Relaxed structures from a DFT study of Y on Al's site in In3AlAs4 (P-43m)

They can include metastable forms and reference structures, such as a clean host or a free molecule. Learned potentials proposed many of the starting structures, and made any amorphous part.

A periodic cell (Al5As24In18Y, charge -3, net moment 1 μB), relaxed in DD-RSH-CAM:
48
Lattice="-5.9727 -5.9727 5.9727 -5.9727 5.9727 5.9727 -5.9727 0 -11.9455" pbc="T T T"
As -7.374 1.334 -7.418
As -10.524 4.554 -7.308
In -8.888 -2.81 -6.012
Al -11.943 0.095 -5.953
In -8.83 3 -6.027
Al -5.889 0.054 -5.939
Y -11.59 -5.389 -5.508
As -7.295 -1.337 -4.528
As -10.484 1.505 -4.543
As -13.311 4.5 -4.517
As -9.751 -3.956 -3.874
In -12.06 -3.027 -3.109
In -9.026 -0.064 -3.006
In -3.014 -0.018 -3.036
In -6.115 -3.058 -2.874
In -12.007 2.93 -2.88
As -7.416 1.404 -1.455
As -10.625 -1.433 -1.429
As -4.559 -1.444 -1.437
As -13.431 1.37 -1.337
As -10.52 4.462 -1.288
In -8.881 -3 -0.174
Al -5.945 0.04 -0.02
Al -11.903 0.026 0.075
In -8.89 2.968 0.065
As -10.432 -4.467 1.389
As -7.439 -1.364 1.358
As -4.496 1.441 1.406
As -7.329 4.559 1.444
As -13.246 -1.462 1.475
As -10.518 1.487 1.507
In -15.615 -0.685 2.328
In -6.061 -2.941 2.927
In -2.971 -0.079 2.941
In -11.876 -3.01 3.032
In -8.989 -0.012 3.009
In -5.887 3.013 3.01
As -13.541 1.189 4.411
As -7.432 -4.54 4.452
As -4.62 -1.388 4.526
As -7.4 1.465 4.522
As -10.535 -1.395 4.619
In -8.895 -2.98 5.935
Al -11.989 0.124 5.964
In -8.938 3.017 6.009
As -7.439 -1.312 7.37
As -10.522 1.465 7.43
In -9.025 -0.026 9.001
